Relaxed structures from a DFT study of these cases:
- the reaction Hf(HCOO)2* + F* + HCOOH(g) → Hf(HCOO)3* + HF(g) at a top Hf atom (originally bonded to 6 F) on HfF4(100)
- the reaction Hf(HCOO)3* + F* → Hf vacancy + HfF(HCOO)3(g) at a top Hf atom (originally bonded to 6 F) on HfF4(100)
- the reaction Hf* + 4 F* → Hf vacancy + HfF4(g) at a top Hf atom (originally bonded to 6 F) on HfF4(100)
- the reaction Hf* + 4 F* + 3 HCOOH(g) → Hf vacancy + HfF(HCOO)3(g) + 3 HF(g) at a top Hf atom (originally bonded to 6 F) on HfF4(100)
- the etch reaction HfF4(s) + 3 HCOOH(g) → HfF(HCOO)3(g) + 3 HF(g) of bulk HfF4 (C2/c)
- a top Hf atom (originally bonded to 6 F) carrying 2 HCOO (the surface has 2 F fewer) on HfF4(100)
- a top Hf atom (originally bonded to 6 F) carrying 3 HCOO (the surface has 3 F fewer) on HfF4(100)

They can include metastable forms and reference structures, such as a clean host or a free molecule. Learned potentials proposed many of the starting structures, and made any amorphous part.

A slab (3 C, 125 F, 3 H, 32 Hf and 6 O atoms), relaxed in r2SCAN+rVV10 with the first 54 atoms held:
169
Lattice="12.5099 0 0 -3.1301 12.1119 0 0 0 32.5" pbc="T T F"
F 6.862 3.337 6
F -0.847 4.198 6.009
F -0.958 9.393 6
F 3.844 10.254 6.009
F 12.185 1.041 6.611
F 3.534 3.062 6.595
F 4.365 7.097 6.611
F 8.224 9.118 6.595
F 9.27 5.714 6.898
F 1.45 11.769 6.898
F 7.005 0.626 7.086
F -0.815 6.682 7.086
F 9.272 3.13 7.294
F 1.452 9.186 7.294
Hf 7.364 2.529 7.61
Hf 10.753 4.718 7.566
Hf -0.456 8.585 7.61
Hf 2.933 10.774 7.566
F 1.586 2.205 8.095
F 6.276 8.261 8.095
F 4.196 5.037 8.199
F 8.885 11.093 8.199
F 5.468 2.561 8.308
F 10.158 8.617 8.308
F 11.482 2.902 8.389
F 3.661 8.958 8.389
Hf -0.117 1.059 8.47
Hf 3.429 3.119 8.461
Hf 4.573 7.115 8.47
Hf 8.118 9.175 8.461
F 7.421 4.031 8.985
F -0.319 5.206 9.028
F -0.399 10.087 8.985
F 4.371 11.262 9.028
F 1.973 4.347 9.243
F 6.662 10.404 9.243
F 10.512 0.708 9.254
F 3.602 1.217 9.28
F 8.157 1.512 9.276
F 6.129 6.044 9.302
F 2.691 6.764 9.254
F 8.292 7.274 9.28
F 0.337 7.568 9.277
F -1.691 12.1 9.302
F 9.638 5.04 9.384
F 1.818 11.096 9.384
F 0.243 1.979 10.409
F 4.248 3.604 10.396
Hf 7.881 5.522 10.368
Hf 1.084 5.927 10.354
F 4.932 8.034 10.41
F 8.938 9.661 10.396
Hf 0.06 11.578 10.368
Hf 5.774 11.983 10.354
F 7.163 0.317 11.425
F 8.663 3.902 11.445
F 0.61 4.199 11.445
F 6.292 4.596 11.425
F 2.775 5.399 11.41
F -0.647 6.353 11.442
F -1.536 10.649 11.398
F 7.465 11.46 11.427
F 4.665 0.393 11.506
F 2.284 0.916 11.513
F 9.433 1.514 11.514
F 9.362 6.442 11.506
F 6.981 6.977 11.519
F 1.631 7.576 11.511
F 0.833 9.962 11.452
F 5.294 10.259 11.461
Hf 0.917 2.272 12.335
F 2.787 3.075 12.346
Hf 4.385 4.423 12.308
F 4.689 6.44 12.327
Hf 5.606 8.325 12.34
Hf 9.081 10.483 12.308
F 0.005 0.389 12.357
F 7.472 9.139 12.352
F 11.424 2.559 12.718
F 9.847 8.623 12.736
F 5.177 2.569 12.756
F 3.611 8.618 12.751
F 10.361 4.746 13.047
F 2.522 10.801 13.033
Hf 5.962 0.701 13.125
F 7.557 2.052 13.147
Hf 9.43 2.874 13.11
Hf 10.645 6.773 13.134
F -0.275 8.127 13.081
Hf 1.6 8.931 13.103
F 0.883 3.648 13.917
F 8.068 4.217 13.949
F 3.144 4.896 13.937
F -2.09 10.81 13.89
F 4.027 0.508 13.989
F 9.738 0.97 14.011
F 1.652 1.243 14.014
F 5.65 4.769 13.955
F -0.264 5.818 14.047
F 8.754 6.555 13.998
F 1.887 7.064 14.032
F 6.29 7.239 14.019
F 5.627 9.657 13.958
F 0.271 10.23 14.028
F 7.89 10.926 13.998
F 4.471 11.811 13.964
F 10.135 3.21 15.028
F 2.354 9.325 15.034
F 6.07 1.365 15.085
Hf 1.445 5.276 15.083
Hf 7.157 5.664 15.092
F -1.732 7.596 15.079
Hf 6.156 11.338 15.084
Hf -0.673 11.747 15.104
F 0.654 0.013 16.007
F 2.255 3.637 16.062
F 6.726 3.807 16.118
F 8.312 0.731 16.197
F -0.134 4.418 16.206
F 8.84 5.138 16.229
F 0.6 6.873 16.245
F 7.676 7.303 16.195
F 6.949 9.748 16.169
F -1.102 9.958 16.208
F 4.517 10.431 16.178
F 1.111 11.274 16.182
F 2.943 5.962 16.293
F 5.507 5.968 16.326
F 10.633 0.021 16.396
F 2.842 1.136 16.457
Hf 2.64 10.135 16.927
Hf 6.882 1.968 16.998
Hf 10.457 4.057 16.981
Hf -0.899 8.049 17.015
F 3.321 8.202 16.98
F 4.857 2.332 17.136
F 11.364 2.255 17.14
F 10.875 6.11 17.194
F 8.754 2.88 17.316
F 6.203 0.002 17.428
F 0.929 9.095 17.405
F 9.632 8.439 17.465
F 5.653 8.101 17.561
Hf 2.94 2.752 17.839
Hf 7.595 8.66 17.821
Hf 12.182 0.381 17.863
Hf 4.22 6.583 17.893
F 1.094 1.897 18.045
F 4.076 4.491 18.02
F 8.368 10.536 18.081
F -1.917 11.575 18.562
O 1.628 4.191 18.755
O 7.845 6.767 18.78
F 6.821 2.179 18.87
F 10.527 4.16 18.862
O 2.356 6.313 18.871
F -0.713 7.85 18.886
O 3.158 9.933 18.905
C 1.522 5.392 19.091
O 5.796 5.941 19.146
F 11.206 0.792 19.428
C 7.037 5.994 19.351
F 3.465 2.024 19.493
F 6.909 9.098 19.545
H 0.607 5.684 19.621
O 4.077 7.984 19.559
C 3.666 9.136 19.764
H 7.448 5.286 20.079
H 3.741 9.533 20.781

A slab (3 C, 125 F, 3 H, 32 Hf and 6 O atoms), relaxed in r2SCAN+rVV10 with the first 54 atoms held:
169
Lattice="12.5099 0 0 -3.1301 12.1119 0 0 0 32.5" pbc="T T F"
F 6.862 3.337 6
F -0.847 4.198 6.009
F -0.958 9.393 6
F 3.844 10.254 6.009
F 12.185 1.041 6.611
F 3.534 3.062 6.595
F 4.365 7.097 6.611
F 8.224 9.118 6.595
F 9.27 5.714 6.898
F 1.45 11.769 6.898
F 7.005 0.626 7.086
F -0.815 6.682 7.086
F 9.272 3.13 7.294
F 1.452 9.186 7.294
Hf 7.364 2.529 7.61
Hf 10.753 4.718 7.566
Hf -0.456 8.585 7.61
Hf 2.933 10.774 7.566
F 1.586 2.205 8.095
F 6.276 8.261 8.095
F 4.196 5.037 8.199
F 8.885 11.093 8.199
F 5.468 2.561 8.308
F 10.158 8.617 8.308
F 11.482 2.902 8.389
F 3.661 8.958 8.389
Hf -0.117 1.059 8.47
Hf 3.429 3.119 8.461
Hf 4.573 7.115 8.47
Hf 8.118 9.175 8.461
F 7.421 4.031 8.985
F -0.319 5.206 9.028
F -0.399 10.087 8.985
F 4.371 11.262 9.028
F 1.973 4.347 9.243
F 6.662 10.404 9.243
F 10.512 0.708 9.254
F 3.602 1.217 9.28
F 8.157 1.512 9.276
F 6.129 6.044 9.302
F 2.691 6.764 9.254
F 8.292 7.274 9.28
F 0.337 7.568 9.277
F -1.691 12.1 9.302
F 9.638 5.04 9.384
F 1.818 11.096 9.384
F 0.243 1.979 10.409
F 4.248 3.604 10.396
Hf 7.881 5.522 10.368
Hf 1.084 5.927 10.354
F 4.932 8.034 10.41
F 8.938 9.661 10.396
Hf 0.06 11.578 10.368
Hf 5.774 11.983 10.354
F 7.167 0.342 11.406
F 8.686 3.913 11.449
F 6.298 4.594 11.426
F 2.784 5.387 11.39
F -0.677 6.348 11.397
F -1.559 10.663 11.41
F 7.463 11.461 11.43
F 4.664 0.446 11.457
F 2.275 0.91 11.524
F 9.436 1.526 11.503
F 0.612 4.201 11.455
F 9.362 6.437 11.505
F 6.984 6.979 11.516
F 0.794 9.965 11.47
F 5.29 10.266 11.466
F 1.621 7.532 11.576
Hf 0.915 2.264 12.343
Hf 4.379 4.425 12.299
F 4.691 6.439 12.313
Hf 5.601 8.328 12.327
Hf 9.075 10.484 12.322
F -0.01 0.392 12.375
F 2.79 3.067 12.356
F 7.465 9.144 12.352
F 5.177 2.583 12.749
F 11.42 2.571 12.737
F 3.613 8.612 12.714
F 9.839 8.626 12.756
F 2.502 10.823 12.903
F -0.276 8.145 13.049
Hf 5.94 0.705 13.097
Hf 9.418 2.868 13.112
F 10.371 4.747 13.124
Hf 10.669 6.773 13.094
F 7.554 2.052 13.155
Hf 1.629 8.953 13.164
F 3.979 0.478 13.913
F 0.903 3.615 13.926
F 8.05 4.25 13.907
F 3.11 4.926 13.918
F -0.162 5.84 13.927
F -2.095 10.814 13.927
F 4.439 11.788 13.91
F 9.74 0.939 13.957
F 1.618 1.224 14.046
F 5.621 4.782 13.952
F 8.767 6.576 13.99
F 6.281 7.25 14.004
F 5.621 9.643 13.969
F 7.881 10.922 14.017
F 0.27 10.178 14.105
F 1.874 7.169 14.208
F 2.576 9.52 14.947
F 6.01 1.368 15.042
F 10.02 3.145 15.075
Hf 1.435 5.258 15.09
Hf 7.144 5.687 15.056
F -1.675 7.526 15.057
Hf 6.083 11.341 15.052
Hf -0.647 11.733 15.117
F 8.296 0.856 16.05
F -0.325 4.364 16.017
F 0.672 0.015 16.136
F 6.739 3.811 16.059
F 1.119 11.354 16.131
F 2.104 3.628 16.171
F 8.798 5.173 16.235
F 7.689 7.336 16.16
F 7.045 9.839 16.193
F 4.604 10.524 16.215
F 2.985 5.925 16.273
F 5.527 5.969 16.318
F -1.187 10.016 16.299
F 10.533 0.106 16.445
F 2.799 1.182 16.442
F 0.549 6.564 16.415
F 0.933 8.877 16.613
Hf -0.856 8.029 16.938
Hf 6.858 1.987 16.964
Hf 10.392 4.117 16.966
F 3.284 8.188 17.033
F 4.826 2.354 17.065
Hf 2.613 10.151 17.052
F 11.445 2.315 17.168
F 10.813 6.116 17.284
F 6.246 0.075 17.396
F 8.761 2.888 17.358
F 5.72 8.088 17.543
F 9.667 8.388 17.46
Hf 12.016 0.492 17.776
Hf 7.656 8.701 17.77
Hf 2.968 2.713 17.871
Hf 4.224 6.578 17.89
F 4.068 4.45 18.021
F 8.775 10.601 18.01
F 1.206 1.451 18.318
F 1.446 10.327 18.545
O 3.953 10.007 18.749
F 6.765 2.307 18.822
O 1.604 4.063 18.765
F 10.584 4.107 18.849
O 7.839 6.891 18.837
F -0.512 8.016 18.79
O 2.354 6.187 18.873
C 1.504 5.287 19.069
O 5.854 5.874 19.073
C 7.067 6.028 19.34
F 6.996 9.404 19.41
F 11.178 0.673 19.45
F 3.558 2.01 19.508
O 4.148 7.907 19.532
H 0.567 5.59 19.552
C 4.213 9.169 19.639
H 7.51 5.337 20.066
H 4.533 9.552 20.613

A molecule (3 C, 1 F, 3 H, 1 Hf and 6 O atoms), relaxed in r2SCAN+rVV10:
14
pbc="F F F"
Hf -0.33 -0.296 0.288
F -1.244 -1.512 1.407
O 0.317 0.978 1.991
C -0.603 1.793 1.713
O -1.358 1.561 0.717
H -0.757 2.694 2.319
O -1.663 -0.163 -1.411
C -1.134 -1.183 -1.955
O -0.173 -1.758 -1.379
H -1.515 -1.551 -2.915
O 1.699 -1.02 0.582
C 2.156 -0.138 -0.202
O 1.37 0.684 -0.756
H 3.233 -0.09 -0.398

A molecule (3 C, 1 F, 3 H, 1 Hf and 6 O atoms), relaxed in r2SCAN+rVV10:
14
pbc="F F F"
Hf 0.283 -0.439 0.31
F 1.165 -1.806 1.273
O -1.566 -1.386 0.891
C -2.104 -1.134 -0.234
O -1.432 -0.546 -1.12
H -3.141 -1.435 -0.421
O 1.245 0.958 1.644
C 0.214 1.703 1.681
O -0.816 1.362 1.044
H 0.233 2.628 2.268
O 1.068 1.009 -1.202
C 1.499 0.037 -1.874
O 1.34 -1.146 -1.432
H 2.012 0.196 -2.829
